Relaxed surfaces of FeTa2O6 (P42/mnm)

Miller indices refer to the conventional cell with roughly a = 4.8 Å, c = 9.2 Å. A slab's termination, or an adsorbate's site, needn't be the most stable one. Unless it was free, the lattice is the bulk crystal's, which may come from another functional.

A (100) slab with O added as an adsorbate (Fe8O49Ta16), relaxed in r2SCAN+U with the first 24 atoms held:
73
Lattice="-9.5397 0 0 -4.7699 -9.2038 0 0 0 24.0279" pbc="T T F"
O -10.255 -7.437 6.125
O -5.484 -7.437 6.124
O -10.258 -1.761 6.129
O -5.487 -1.761 6.129
O -10.193 -4.6 6.265
O -5.424 -4.6 6.265
Fe -10.573 -9.2 6.686
Fe -5.802 -9.2 6.686
Ta -9.639 -6.146 7.286
Ta -4.868 -6.146 7.286
Ta -9.639 -3.055 7.285
Ta -4.869 -3.055 7.285
O -13.045 -7.356 7.998
O -8.274 -7.356 7.997
O -8.429 -4.602 7.975
O -3.658 -4.602 7.974
O -8.272 -1.848 7.994
O -3.501 -1.848 7.994
O -10.822 -6.213 8.714
O -6.052 -6.213 8.714
O -10.822 -2.992 8.714
O -6.052 -2.992 8.714
O -6.304 0 8.667
O -1.534 0 8.668
Ta -12.005 -7.657 9.564
Ta -7.262 -7.65 9.558
Fe -7.248 -4.602 9.561
Fe -2.469 -4.602 9.567
Ta -7.261 -1.556 9.557
Ta -2.464 -1.549 9.563
O -8.188 0 10.375
O -3.418 -0.001 10.375
O -8.234 -6.284 10.541
O -3.467 -6.262 10.539
O -8.234 -2.92 10.541
O -3.467 -2.941 10.537
O -10.619 -7.521 10.991
O -5.846 -7.55 10.982
O -5.845 -1.654 10.981
O -1.079 -1.683 10.99
O -5.799 -4.602 11.12
O -10.608 -4.602 11.165
Fe -9.639 -9.188 11.944
Ta -4.877 -6.161 11.932
Ta -4.877 -3.043 11.932
Fe -0.099 -0.017 11.943
Ta -9.618 -6.119 12.001
Ta -9.618 -3.085 12.001
O -13.221 -7.595 12.802
O -8.465 -7.611 12.847
O -8.662 -4.602 12.769
O -8.462 -1.592 12.845
O -3.679 -1.609 12.802
O -4.016 -4.602 12.932
O -10.849 -9.194 13.533
O -5.918 -6.484 13.492
O -10.661 -6.449 13.548
O -10.661 -2.752 13.548
O -5.918 -2.717 13.491
O -1.311 -0.008 13.531
Ta -7.243 -7.709 14.228
Ta -12.057 -7.595 14.238
Ta -2.517 -1.606 14.239
Ta -7.243 -1.493 14.229
Fe -4.05 -4.601 14.962
O -12.585 -9.156 15.262
O -12.74 -6.249 15.302
O -3.199 -2.954 15.3
O -3.042 -0.045 15.264
O -7.712 -6.366 15.468
Fe -7.343 -4.602 15.478
O -7.706 -2.835 15.472
O -5.603 -4.601 15.86

A (100) slab with O2H added as an adsorbate (Fe8HO50Ta16, net moment 1 μB), relaxed in r2SCAN+U with the first 24 atoms held:
75
Lattice="-9.5397 0 0 -4.7699 -9.2038 0 0 0 24.0279" pbc="T T F"
O -10.255 -7.437 6.125
O -5.484 -7.437 6.124
O -10.258 -1.761 6.129
O -5.487 -1.761 6.129
O -10.193 -4.6 6.265
O -5.424 -4.6 6.265
Fe -10.573 -9.2 6.686
Fe -5.802 -9.2 6.686
Ta -9.639 -6.146 7.286
Ta -4.868 -6.146 7.286
Ta -9.639 -3.055 7.285
Ta -4.869 -3.055 7.285
O -13.045 -7.356 7.998
O -8.274 -7.356 7.997
O -8.429 -4.602 7.975
O -3.658 -4.602 7.974
O -8.272 -1.848 7.994
O -3.501 -1.848 7.994
O -10.822 -6.213 8.714
O -6.052 -6.213 8.714
O -10.822 -2.992 8.714
O -6.052 -2.992 8.714
O -6.304 0 8.667
O -1.534 0 8.668
Ta -7.257 -7.655 9.552
Ta -12.017 -7.646 9.571
Fe -7.24 -4.599 9.557
Fe -2.466 -4.607 9.568
Ta -2.472 -1.558 9.564
Ta -7.256 -1.548 9.553
O -12.955 -9.199 10.381
O -3.418 -0.005 10.366
O -8.211 -6.27 10.535
O -3.47 -6.261 10.547
O -3.462 -2.952 10.533
O -8.213 -2.923 10.547
O -5.844 -7.556 10.987
O -10.614 -7.507 10.992
O -1.075 -1.694 10.996
O -5.833 -1.648 10.967
O -5.797 -4.607 11.135
O -10.556 -4.603 11.159
Fe -9.643 -9.196 11.94
Ta -4.885 -3.039 11.937
Ta -4.895 -6.173 11.959
Ta -9.597 -6.135 11.989
Ta -9.608 -3.072 11.994
Fe -0.101 -0.012 11.958
O -13.213 -7.572 12.819
O -8.453 -7.641 12.784
O -8.631 -4.599 12.846
O -8.465 -1.586 12.837
O -3.665 -1.625 12.787
O -4.024 -4.601 12.951
O -10.828 -9.145 13.545
O -5.943 -6.498 13.509
O -10.636 -6.416 13.539
O -10.648 -2.797 13.549
O -5.928 -2.68 13.472
O -1.297 -0.059 13.54
Ta -7.302 -7.723 14.238
Ta -12.026 -7.565 14.241
Ta -2.491 -1.611 14.216
Ta -7.256 -1.45 14.236
Fe -7.744 -4.599 14.93
Fe -3.979 -4.586 14.953
O -12.576 -9.101 15.268
O -7.988 -6.444 15.343
O -12.684 -6.213 15.325
O -3.178 -2.953 15.312
O -3.059 -0.084 15.255
O -7.716 -2.738 15.472
O -5.747 -4.715 15.632
H -6.247 -3.284 16.749
O -5.646 -4.037 16.909

A (100) slab with O2H added as an adsorbate (Fe8HO50Ta16, net moment 1 μB), relaxed in r2SCAN+U with the first 24 atoms held:
75
Lattice="-9.5397 0 0 -4.7699 -9.2038 0 0 0 24.0279" pbc="T T F"
O -10.255 -7.437 6.125
O -5.484 -7.437 6.124
O -10.258 -1.761 6.129
O -5.487 -1.761 6.129
O -10.193 -4.6 6.265
O -5.424 -4.6 6.265
Fe -10.573 -9.2 6.686
Fe -5.802 -9.2 6.686
Ta -9.639 -6.146 7.286
Ta -4.868 -6.146 7.286
Ta -9.639 -3.055 7.285
Ta -4.869 -3.055 7.285
O -13.045 -7.356 7.998
O -8.274 -7.356 7.997
O -8.429 -4.602 7.975
O -3.658 -4.602 7.974
O -8.272 -1.848 7.994
O -3.501 -1.848 7.994
O -10.822 -6.213 8.714
O -6.052 -6.213 8.714
O -10.822 -2.992 8.714
O -6.052 -2.992 8.714
O -6.304 0 8.667
O -1.534 0 8.668
Ta -7.256 -7.657 9.55
Ta -12.013 -7.646 9.571
Fe -7.24 -4.6 9.559
Fe -2.468 -4.606 9.569
Ta -2.471 -1.56 9.567
Ta -7.257 -1.548 9.552
O -12.956 -9.2 10.378
O -3.418 -0.005 10.368
O -8.214 -6.273 10.531
O -3.473 -6.262 10.547
O -8.218 -2.923 10.541
O -3.469 -2.948 10.537
O -5.846 -7.552 10.989
O -10.614 -7.509 10.989
O -5.841 -1.652 10.977
O -1.077 -1.695 10.994
O -5.797 -4.606 11.143
O -10.57 -4.602 11.158
Fe -9.64 -9.192 11.937
Ta -4.888 -3.037 11.944
Fe -0.1 -0.015 11.948
Ta -4.893 -6.174 11.958
Ta -9.594 -6.126 11.988
Ta -9.604 -3.08 11.995
O -13.213 -7.575 12.819
O -8.453 -7.636 12.793
O -8.633 -4.6 12.823
O -8.467 -1.584 12.829
O -3.67 -1.623 12.796
O -4.012 -4.602 12.95
O -10.829 -9.151 13.538
O -5.935 -6.497 13.515
O -10.633 -6.42 13.536
O -10.649 -2.795 13.549
O -5.927 -2.692 13.49
O -1.302 -0.055 13.53
Ta -7.291 -7.716 14.236
Ta -12.015 -7.581 14.231
Ta -2.485 -1.606 14.214
Ta -7.264 -1.466 14.234
Fe -3.913 -4.599 14.942
Fe -7.698 -4.596 15.109
O -12.565 -9.108 15.269
O -12.65 -6.225 15.336
O -3.167 -2.947 15.327
O -3.039 -0.081 15.262
O -7.954 -6.451 15.379
O -7.773 -2.727 15.471
O -5.685 -4.671 15.63
O -5.428 -4.308 17.012
H -5.682 -3.372 17.014

A (100) slab with OH added as an adsorbate (Fe8HO49Ta16, net moment 1 μB), relaxed in r2SCAN+U with the first 24 atoms held:
74
Lattice="-9.5397 0 0 -4.7699 -9.2038 0 0 0 24.0279" pbc="T T F"
O -10.255 -7.437 6.125
O -5.484 -7.437 6.124
O -10.258 -1.761 6.129
O -5.487 -1.761 6.129
O -10.193 -4.6 6.265
O -5.424 -4.6 6.265
Fe -10.573 -9.2 6.686
Fe -5.802 -9.2 6.686
Ta -9.639 -6.146 7.286
Ta -4.868 -6.146 7.286
Ta -9.639 -3.055 7.285
Ta -4.869 -3.055 7.285
O -13.045 -7.356 7.998
O -8.274 -7.356 7.997
O -8.429 -4.602 7.975
O -3.658 -4.602 7.974
O -8.272 -1.848 7.994
O -3.501 -1.848 7.994
O -10.822 -6.213 8.714
O -6.052 -6.213 8.714
O -10.822 -2.992 8.714
O -6.052 -2.992 8.714
O -6.304 0 8.667
O -1.534 0 8.668
Fe -2.482 -4.62 9.547
Ta -2.47 -1.551 9.546
Ta -12.013 -7.673 9.553
Ta -7.258 -7.649 9.555
Fe -7.245 -4.58 9.572
Ta -7.252 -1.582 9.581
O -8.177 -0.012 10.405
O -3.404 -0.001 10.383
O -3.454 -6.288 10.537
O -8.254 -2.912 10.545
O -3.397 -2.939 10.537
O -8.206 -6.285 10.555
O -10.593 -7.557 10.963
O -5.793 -7.642 10.99
O -5.8 -1.656 10.988
O -1.017 -1.545 10.996
O -10.588 -4.621 11.093
O -5.767 -4.574 11.053
Fe -4.961 -9.192 11.929
Ta -4.92 -6.03 11.876
Ta -9.673 -6.164 11.963
Ta -9.709 -3.114 11.984
Fe -4.844 -0.028 11.994
Ta -4.728 -2.907 12.058
O -13.357 -7.687 12.785
O -8.546 -7.58 12.828
O -8.711 -4.589 12.817
O -3.921 -4.609 12.844
O -8.619 -1.572 12.841
O -3.707 -1.621 12.951
O -10.816 -6.455 13.446
O -6.054 -6.308 13.371
O -10.91 -2.851 13.375
O -6.113 -2.936 13.401
O -6.094 -9.142 13.47
O -6.114 -0.047 13.564
Ta -12.135 -7.701 14.184
Ta -7.306 -7.683 14.207
Ta -7.324 -1.571 14.204
Fe -7.382 -4.597 14.561
Ta -2.301 -1.594 14.627
Fe -3.397 -4.645 14.827
O -7.967 -9.166 15.188
O -7.957 -0.041 15.217
O -12.755 -6.433 15.358
O -7.665 -6.316 15.372
O -7.7 -2.878 15.415
O -3.316 -2.888 15.436
O -0.874 -1.483 15.831
H -9.621 -0.935 15.915

A (100) slab with OH added as an adsorbate (Fe8HO49Ta16, net moment 1 μB), relaxed in r2SCAN+U with the first 24 atoms held:
74
Lattice="-9.5397 0 0 -4.7699 -9.2038 0 0 0 24.0279" pbc="T T F"
O -10.255 -7.437 6.125
O -5.484 -7.437 6.124
O -10.258 -1.761 6.129
O -5.487 -1.761 6.129
O -10.193 -4.6 6.265
O -5.424 -4.6 6.265
Fe -10.573 -9.2 6.686
Fe -5.802 -9.2 6.686
Ta -9.639 -6.146 7.286
Ta -4.868 -6.146 7.286
Ta -9.639 -3.055 7.285
Ta -4.869 -3.055 7.285
O -13.045 -7.356 7.998
O -8.274 -7.356 7.997
O -8.429 -4.602 7.975
O -3.658 -4.602 7.974
O -8.272 -1.848 7.994
O -3.501 -1.848 7.994
O -10.822 -6.213 8.714
O -6.052 -6.213 8.714
O -10.822 -2.992 8.714
O -6.052 -2.992 8.714
O -6.304 0 8.667
O -1.534 0 8.668
Ta -7.265 -7.703 9.566
Ta -12.021 -7.636 9.574
Fe -7.273 -4.588 9.602
Fe -2.476 -4.617 9.559
Ta -2.475 -1.581 9.564
Ta -7.249 -1.52 9.583
O -8.175 -6.144 10.444
O -8.178 -0.003 10.401
O -3.422 -0.013 10.377
O -3.46 -6.286 10.538
O -8.171 -3.046 10.453
O -3.435 -2.952 10.506
O -10.561 -7.548 10.934
O -1.012 -1.655 10.929
O -5.871 -7.554 10.964
O -5.787 -4.578 11.028
O -5.832 -1.651 10.985
O -10.583 -4.61 11.098
Ta -4.96 -6.07 11.899
Fe -4.924 -9.198 11.98
Ta -9.666 -6.135 11.971
Ta -9.712 -3.069 12.006
Fe -4.872 -0.027 12.004
Ta -4.733 -2.909 12.064
O -8.491 -7.572 12.724
O -13.333 -7.558 12.833
O -8.703 -4.604 12.817
O -3.951 -4.589 12.835
O -8.528 -1.662 12.817
O -3.679 -1.615 12.898
O -10.773 -6.458 13.438
O -6.08 -6.295 13.394
O -6.06 -2.887 13.439
O -10.886 -2.829 13.395
O -6.09 -9.137 13.582
O -6.11 -0.029 13.579
Ta -12.121 -7.683 14.216
Ta -7.336 -7.717 14.187
Ta -7.305 -1.574 14.23
Fe -7.491 -4.635 14.639
Ta -2.338 -1.571 14.639
Fe -3.485 -4.651 14.814
O -8.09 -9.182 15.144
O -7.986 -0.033 15.202
O -12.666 -6.396 15.406
O -7.695 -6.375 15.396
O -7.72 -2.886 15.43
O -3.369 -2.888 15.392
O -0.968 -1.483 15.915
H -9.691 -0.969 15.975

A (100) slab with OH added as an adsorbate (Fe8HO49Ta16, net moment 1 μB), relaxed in r2SCAN+U with the first 24 atoms held:
74
Lattice="-9.5397 0 0 -4.7699 -9.2038 0 0 0 24.0279" pbc="T T F"
O -10.255 -7.437 6.125
O -5.484 -7.437 6.124
O -10.258 -1.761 6.129
O -5.487 -1.761 6.129
O -10.193 -4.6 6.265
O -5.424 -4.6 6.265
Fe -10.573 -9.2 6.686
Fe -5.802 -9.2 6.686
Ta -9.639 -6.146 7.286
Ta -4.868 -6.146 7.286
Ta -9.639 -3.055 7.285
Ta -4.869 -3.055 7.285
O -13.045 -7.356 7.998
O -8.274 -7.356 7.997
O -8.429 -4.602 7.975
O -3.658 -4.602 7.974
O -8.272 -1.848 7.994
O -3.501 -1.848 7.994
O -10.822 -6.213 8.714
O -6.052 -6.213 8.714
O -10.822 -2.992 8.714
O -6.052 -2.992 8.714
O -6.304 0 8.667
O -1.534 0 8.668
Ta -12.024 -7.726 9.568
Ta -7.268 -7.616 9.579
Fe -7.237 -4.585 9.582
Fe -2.515 -4.619 9.567
Ta -7.255 -1.609 9.596
Ta -2.469 -1.494 9.555
O -8.187 -9.196 10.381
O -3.397 -6.151 10.436
O -3.366 -3.065 10.433
O -8.183 -0.02 10.403
O -8.246 -6.27 10.531
O -8.246 -2.921 10.549
O -5.795 -7.554 10.929
O -5.762 -1.662 10.941
O -10.64 -7.558 10.972
O -5.744 -4.561 11.043
O -1.085 -1.647 10.964
O -10.607 -4.617 11.073
Ta -4.949 -6.061 11.893
Ta -9.688 -6.148 11.983
Ta -9.731 -3.074 12.009
Ta -4.713 -2.933 12.038
Fe -4.868 -0.033 12.004
Fe -0.156 -0.005 11.985
O -8.54 -7.58 12.787
O -13.321 -7.549 12.792
O -8.738 -4.614 12.808
O -3.906 -4.603 12.829
O -8.573 -1.665 12.872
O -3.646 -1.627 12.855
O -6.136 -6.241 13.327
O -6.048 -2.897 13.384
O -10.899 -2.84 13.419
O -10.79 -6.465 13.478
O -6.078 -9.113 13.601
O -6.122 -0.047 13.565
Ta -12.133 -7.699 14.204
Ta -7.339 -7.734 14.21
Ta -7.303 -1.591 14.234
Fe -7.355 -4.669 14.564
Ta -2.353 -1.588 14.637
Fe -3.409 -4.663 14.806
O -8.119 -9.195 15.134
O -7.981 -0.058 15.205
O -12.703 -6.431 15.4
O -7.576 -6.381 15.427
O -7.653 -2.943 15.405
O -3.389 -2.895 15.393
O -0.991 -1.484 15.92
H -9.724 -0.955 15.979

A (100) slab with OH added as an adsorbate (Fe8HO49Ta16, net moment 1 μB), relaxed in r2SCAN+U with the first 24 atoms held:
74
Lattice="-9.5397 0 0 -4.7699 -9.2038 0 0 0 24.0279" pbc="T T F"
O -10.255 -7.437 6.125
O -5.484 -7.437 6.124
O -10.258 -1.761 6.129
O -5.487 -1.761 6.129
O -10.193 -4.6 6.265
O -5.424 -4.6 6.265
Fe -10.573 -9.2 6.686
Fe -5.802 -9.2 6.686
Ta -9.639 -6.146 7.286
Ta -4.868 -6.146 7.286
Ta -9.639 -3.055 7.285
Ta -4.869 -3.055 7.285
O -13.045 -7.356 7.998
O -8.274 -7.356 7.997
O -8.429 -4.602 7.975
O -3.658 -4.602 7.974
O -8.272 -1.848 7.994
O -3.501 -1.848 7.994
O -10.822 -6.213 8.714
O -6.052 -6.213 8.714
O -10.822 -2.992 8.714
O -6.052 -2.992 8.714
O -6.304 0 8.667
O -1.534 0 8.668
Ta -12.014 -7.685 9.543
Fe -2.473 -4.613 9.546
Ta -2.469 -1.54 9.539
Ta -7.264 -7.642 9.567
Fe -7.236 -4.583 9.576
Ta -7.258 -1.591 9.59
O -8.172 -0.011 10.403
O -3.408 -0.001 10.383
O -8.251 -6.266 10.532
O -3.436 -6.283 10.538
O -3.415 -2.945 10.523
O -8.251 -2.92 10.558
O -10.603 -7.573 10.976
O -5.852 -7.529 10.995
O -5.814 -1.672 11.011
O -1.056 -1.633 10.973
O -5.732 -4.563 11.056
O -10.594 -4.614 11.153
Ta -9.687 -6.174 11.947
Ta -4.902 -6.052 11.861
Fe -4.897 -9.181 11.968
Ta -9.737 -3.043 11.991
Ta -4.694 -2.919 12.045
Fe -4.845 -0.043 11.993
O -8.509 -7.592 12.789
O -8.688 -4.609 12.846
O -3.883 -4.588 12.841
O -13.344 -7.558 12.888
O -8.556 -1.644 12.886
O -3.706 -1.614 12.966
O -6.103 -6.152 13.396
O -6.095 -3.037 13.425
O -10.88 -2.782 13.431
O -10.762 -6.515 13.477
O -6.099 -9.061 13.57
O -6.126 -0.11 13.555
Ta -12.102 -7.713 14.237
Ta -7.326 -7.674 14.206
Ta -7.304 -1.614 14.243
Fe -7.301 -4.634 14.258
Ta -2.331 -1.542 14.658
Fe -3.321 -4.648 14.791
O -8.047 -9.105 15.207
O -7.695 -6.169 15.281
O -7.706 -3.084 15.309
O -7.93 -0.1 15.258
O -12.645 -6.422 15.42
O -3.307 -2.883 15.432
O -0.937 -1.419 15.907
H -9.68 -0.876 15.967

A (100) slab with OH added as an adsorbate (Fe8HO49Ta16, net moment 1 μB), relaxed in r2SCAN+U with the first 24 atoms held:
74
Lattice="-9.5397 0 0 -4.7699 -9.2038 0 0 0 24.0279" pbc="T T F"
O -10.255 -7.437 6.125
O -5.484 -7.437 6.124
O -10.258 -1.761 6.129
O -5.487 -1.761 6.129
O -10.193 -4.6 6.265
O -5.424 -4.6 6.265
Fe -10.573 -9.2 6.686
Fe -5.802 -9.2 6.686
Ta -9.639 -6.146 7.286
Ta -4.868 -6.146 7.286
Ta -9.639 -3.055 7.285
Ta -4.869 -3.055 7.285
O -13.045 -7.356 7.998
O -8.274 -7.356 7.997
O -8.429 -4.602 7.975
O -3.658 -4.602 7.974
O -8.272 -1.848 7.994
O -3.501 -1.848 7.994
O -10.822 -6.213 8.714
O -6.052 -6.213 8.714
O -10.822 -2.992 8.714
O -6.052 -2.992 8.714
O -6.304 0 8.667
O -1.534 0 8.668
Ta -7.245 -7.672 9.543
Fe -2.483 -4.616 9.549
Ta -12.033 -7.651 9.573
Fe -7.23 -4.58 9.571
Ta -7.235 -1.553 9.562
Ta -2.483 -1.569 9.563
O -8.173 -0.006 10.408
O -3.401 -0.006 10.394
O -8.22 -6.276 10.527
O -3.473 -6.289 10.548
O -3.45 -2.949 10.507
O -8.223 -2.905 10.563
O -10.612 -7.557 10.993
O -5.842 -7.557 10.97
O -1.081 -1.674 11.014
O -5.802 -1.64 10.985
O -10.55 -4.598 11.064
O -5.777 -4.555 11.123
Ta -9.638 -6.126 11.905
Ta -4.971 -6.085 11.904
Ta -9.654 -3.077 11.968
Fe -4.85 -0.032 11.996
Fe -0.141 -0.001 11.965
Ta -4.752 -2.913 12.052
O -8.666 -4.616 12.795
O -3.883 -4.601 12.823
O -13.36 -7.563 12.883
O -8.624 -7.566 12.882
O -3.664 -1.64 12.926
O -8.627 -1.653 12.966
O -6.127 -6.318 13.397
O -10.891 -6.217 13.407
O -10.913 -3.092 13.443
O -6.079 -2.826 13.436
O -6.149 -9.187 13.541
O -10.902 -9.159 13.57
Ta -7.357 -7.729 14.233
Ta -12.115 -7.644 14.226
Fe -2.574 -4.611 14.266
Ta -7.313 -1.543 14.285
Fe -7.383 -4.643 14.583
Ta -2.327 -1.591 14.604
O -3.288 -0.039 15.206
O -12.725 -9.162 15.262
O -12.515 -6.175 15.295
O -3.154 -3.126 15.268
O -7.682 -6.371 15.422
O -7.666 -2.896 15.443
O -0.915 -1.514 15.839
H -9.714 -0.915 15.992

A (100) slab with O added as an adsorbate (Fe8O49Ta16, net moment 12 μB), relaxed in r2SCAN+U with the first 24 atoms held:
73
Lattice="-9.5397 0 0 -4.7699 -9.2038 0 0 0 24.0279" pbc="T T F"
O -10.255 -7.437 6.125
O -5.484 -7.437 6.124
O -10.258 -1.761 6.129
O -5.487 -1.761 6.129
O -10.193 -4.6 6.265
O -5.424 -4.6 6.265
Fe -10.573 -9.2 6.686
Fe -5.802 -9.2 6.686
Ta -9.639 -6.146 7.286
Ta -4.868 -6.146 7.286
Ta -9.639 -3.055 7.285
Ta -4.869 -3.055 7.285
O -13.045 -7.356 7.998
O -8.274 -7.356 7.997
O -8.429 -4.602 7.975
O -3.658 -4.602 7.974
O -8.272 -1.848 7.994
O -3.501 -1.848 7.994
O -10.822 -6.213 8.714
O -6.052 -6.213 8.714
O -10.822 -2.992 8.714
O -6.052 -2.992 8.714
O -6.304 0 8.667
O -1.534 0 8.668
Ta -7.239 -7.679 9.537
Ta -12.016 -7.655 9.564
Fe -7.229 -4.587 9.576
Fe -2.484 -4.605 9.552
Ta -7.241 -1.561 9.564
Ta -2.49 -1.568 9.567
O -8.168 -0.003 10.405
O -3.411 -0.002 10.387
O -8.216 -6.286 10.526
O -3.458 -2.944 10.513
O -3.423 -6.294 10.567
O -8.206 -2.894 10.576
O -10.556 -7.638 10.995
O -5.828 -7.548 10.962
O -1.065 -1.665 10.988
O -5.79 -1.566 11.001
O -10.557 -4.603 11.064
O -5.762 -4.565 11.091
Ta -9.619 -6.093 11.911
Ta -4.956 -6.093 11.891
Fe -4.898 -9.198 11.974
Ta -9.674 -3.051 11.983
Fe -4.922 -0.013 11.981
Ta -4.753 -2.935 12.079
O -8.654 -7.661 12.83
O -8.65 -4.618 12.754
O -3.888 -4.572 12.822
O -3.852 -1.483 12.81
O -13.374 -7.553 12.905
O -8.666 -1.663 13.01
O -10.948 -9.19 13.445
O -10.844 -6.268 13.394
O -6.122 -6.258 13.386
O -10.951 -3.063 13.406
O -6.153 -2.896 13.406
O -6.167 -9.144 13.493
Ta -7.397 -7.691 14.248
Ta -12.094 -7.608 14.228
Fe -7.113 -4.599 14.325
Fe -2.617 -4.504 14.335
Ta -7.367 -1.563 14.369
Ta -2.1 -1.504 14.722
O -3.168 -3.03 15.248
O -12.532 -9.124 15.32
O -7.911 -9.141 15.33
O -7.78 -6.224 15.252
O -12.528 -6.133 15.26
O -7.599 -2.975 15.441
O -10.273 -1.555 15.774

A (100) slab with O added as an adsorbate (Fe8O49Ta16, net moment 2 μB), relaxed in r2SCAN+U with the first 24 atoms held:
73
Lattice="-9.5397 0 0 -4.7699 -9.2038 0 0 0 24.0279" pbc="T T F"
O -10.255 -7.437 6.125
O -5.484 -7.437 6.124
O -10.258 -1.761 6.129
O -5.487 -1.761 6.129
O -10.193 -4.6 6.265
O -5.424 -4.6 6.265
Fe -10.573 -9.2 6.686
Fe -5.802 -9.2 6.686
Ta -9.639 -6.146 7.286
Ta -4.868 -6.146 7.286
Ta -9.639 -3.055 7.285
Ta -4.869 -3.055 7.285
O -13.045 -7.356 7.998
O -8.274 -7.356 7.997
O -8.429 -4.602 7.975
O -3.658 -4.602 7.974
O -8.272 -1.848 7.994
O -3.501 -1.848 7.994
O -10.822 -6.213 8.714
O -6.052 -6.213 8.714
O -10.822 -2.992 8.714
O -6.052 -2.992 8.714
O -6.304 0 8.667
O -1.534 0 8.668
Ta -12.014 -7.663 9.542
Ta -7.25 -7.703 9.553
Fe -7.225 -4.615 9.561
Fe -2.483 -4.583 9.554
Ta -7.238 -1.569 9.557
Ta -2.527 -1.566 9.589
O -8.169 -0.006 10.387
O -3.4 -0.007 10.385
O -3.423 -6.291 10.536
O -8.212 -2.941 10.53
O -8.227 -6.304 10.598
O -3.449 -2.931 10.567
O -5.805 -7.523 10.916
O -5.716 -4.547 11.016
O -1.043 -1.648 10.951
O -10.639 -7.601 11.06
O -10.523 -4.626 11.064
O -5.863 -1.621 11.069
Ta -4.918 -6.046 11.835
Fe -4.889 -9.16 11.889
Ta -9.687 -6.159 11.908
Ta -9.65 -3.03 11.92
Ta -4.834 -2.91 12.114
Fe -5.207 -0.074 12.351
O -3.823 -4.599 12.769
O -3.891 -7.498 12.947
O -8.69 -4.593 12.853
O -8.651 -1.638 12.916
O -8.752 -7.621 13.003
O -3.809 -1.579 13.075
O -6.271 -9.051 13.319
O -6.173 -6.235 13.295
O -10.993 -3.037 13.301
O -6.088 -3.329 13.394
O -10.913 -6.197 13.461
O -6.56 -0.024 13.787
Ta -7.338 -7.598 14.199
Fe -2.574 -4.492 14.246
Ta -12.223 -7.497 14.338
Fe -7.318 -4.468 14.284
Ta -2.281 -1.474 14.504
Ta -8.205 -1.281 14.739
O -7.678 -6.068 15.245
O -10.024 -1.463 15.225
O -12.598 -5.951 15.325
O -2.97 -2.971 15.336
O -7.749 -9.095 15.355
O -7.637 -2.879 15.409
O -12.933 -8.751 15.619

A (100) slab with O added as an adsorbate (Fe8O49Ta16), relaxed in r2SCAN+U with the first 24 atoms held:
73
Lattice="-9.5397 0 0 -4.7699 -9.2038 0 0 0 24.0279" pbc="T T F"
O -10.255 -7.437 6.125
O -5.484 -7.437 6.124
O -10.258 -1.761 6.129
O -5.487 -1.761 6.129
O -10.193 -4.6 6.265
O -5.424 -4.6 6.265
Fe -10.573 -9.2 6.686
Fe -5.802 -9.2 6.686
Ta -9.639 -6.146 7.286
Ta -4.868 -6.146 7.286
Ta -9.639 -3.055 7.285
Ta -4.869 -3.055 7.285
O -13.045 -7.356 7.998
O -8.274 -7.356 7.997
O -8.429 -4.602 7.975
O -3.658 -4.602 7.974
O -8.272 -1.848 7.994
O -3.501 -1.848 7.994
O -10.822 -6.213 8.714
O -6.052 -6.213 8.714
O -10.822 -2.992 8.714
O -6.052 -2.992 8.714
O -6.304 0 8.667
O -1.534 0 8.668
Ta -11.994 -7.674 9.531
Ta -7.241 -7.694 9.548
Fe -7.225 -4.621 9.575
Fe -2.488 -4.587 9.553
Ta -7.244 -1.59 9.568
Ta -2.53 -1.576 9.589
O -8.16 -0.002 10.379
O -3.413 -0.006 10.389
O -8.209 -2.951 10.523
O -8.235 -6.31 10.582
O -3.389 -6.289 10.575
O -3.456 -2.929 10.57
O -1.008 -1.627 10.884
O -10.578 -7.66 11.027
O -5.822 -7.497 10.963
O -5.809 -1.577 11.011
O -10.57 -4.649 11.101
O -5.734 -4.587 11.062
Fe -4.825 -9.17 11.874
Ta -9.664 -6.145 11.933
Ta -4.871 -6.068 11.874
Ta -9.703 -3.015 11.913
Fe -5.06 -0.066 12.109
Ta -4.822 -2.951 12.155
O -8.707 -4.614 12.837
O -8.592 -1.683 12.845
O -8.649 -7.75 12.86
O -3.926 -4.548 12.888
O -3.958 -1.493 12.941
O -13.385 -7.539 12.955
O -6.173 -9.084 13.31
O -10.99 -2.804 13.264
O -6.115 -6.187 13.402
O -6.297 -3.025 13.356
O -10.755 -6.466 13.473
O -6.391 -0.13 13.47
Ta -7.311 -7.639 14.166
Fe -7.299 -4.567 14.248
Ta -12.108 -7.566 14.308
Ta -7.671 -1.509 14.513
Fe -3.015 -4.375 14.748
Ta -1.787 -1.419 14.664
O -7.842 -6.142 15.16
O -9.582 -1.478 15.23
O -7.458 -9.027 15.431
O -12.662 -6.179 15.361
O -12.391 -9.053 15.513
O -7.493 -3.091 15.463
O -2.782 -2.694 15.551
